Relaxed crystal structures

In4SnSe4 (Pa-3), relaxed in r2SCAN+rVV10:
{"group": "Pa-3", "cell": {"a": 12.774}, "sites": [["In", "8c", 0.225, 0.225, 0.225], ["In", "24d", 0.0326, 0.5685, 0.7258], ["Sn", "8c", 0.0981, 0.0981, 0.0981], ["Se", "8c", 0.4254, 0.4254, 0.4254], ["Se", "24d", 0.072, 0.7352, 0.1733]]}

InSbSe (P21/m), relaxed in r2SCAN+rVV10:
{"group": "P2_1/m", "cell": {"a": 6.793, "b": 4.07, "c": 14.506, "beta": 92.21}, "sites": [["In", "2e", 0.9576, 0.25, 0.193], ["In", "2e", 0.4251, 0.75, 0.2042], ["Sb", "2e", 0.0526, 0.25, 0.3851], ["Sb", "2e", 0.3468, 0.75, 0.3937], ["Se", "2e", 0.5952, 0.25, 0.1229], ["Se", "2e", 0.0977, 0.75, 0.0999]]}

SrIn2Se4 (Fddd), relaxed in r2SCAN+rVV10:
{"group": "Fddd", "origin": 2, "cell": {"a": 13.551, "b": 21.907, "c": 21.977}, "sites": [["Sr", "8a", 0.125, 0.125, 0.125], ["Sr", "8b", 0.125, 0.125, 0.625], ["Sr", "16f", 0.125, 0.3722, 0.125], ["In", "32h", 0.0883, 0.0001, 0.9458], ["In", "32h", 0.1248, 0.2506, 0.4888], ["Se", "32h", 0.0014, 0.0901, 0.4999], ["Se", "32h", 0.0012, 0.3409, 0.2498], ["Se", "32h", 0.0094, 0.0014, 0.1577], ["Se", "32h", 0.0178, 0.2514, 0.5889]]}

In4GeSe4 (Pa-3), relaxed in r2SCAN+rVV10:
{"group": "Pa-3", "cell": {"a": 12.564}, "sites": [["In", "8c", 0.2207, 0.2207, 0.2207], ["In", "24d", 0.0403, 0.5604, 0.7216], ["Ge", "8c", 0.0997, 0.0997, 0.0997], ["Se", "8c", 0.4252, 0.4252, 0.4252], ["Se", "24d", 0.073, 0.7389, 0.1692]]}

BaIn2Se4 (Fddd), relaxed in r2SCAN+rVV10:
{"group": "Fddd", "origin": 2, "cell": {"a": 13.639, "b": 22.529, "c": 22.768}, "sites": [["Ba", "8a", 0.125, 0.125, 0.125], ["Ba", "8b", 0.125, 0.125, 0.625], ["Ba", "16g", 0.125, 0.125, 0.3726], ["In", "32h", 0.0868, 0.3043, 0.2498], ["In", "32h", 0.1245, 0.2613, 0.7507], ["Se", "32h", 0.001, 0.25, 0.3372], ["Se", "32h", 0.0014, 0.2504, 0.6633], ["Se", "32h", 0.0043, 0.0927, 0.2488], ["Se", "32h", 0.0166, 0.0853, 0.7512]]}
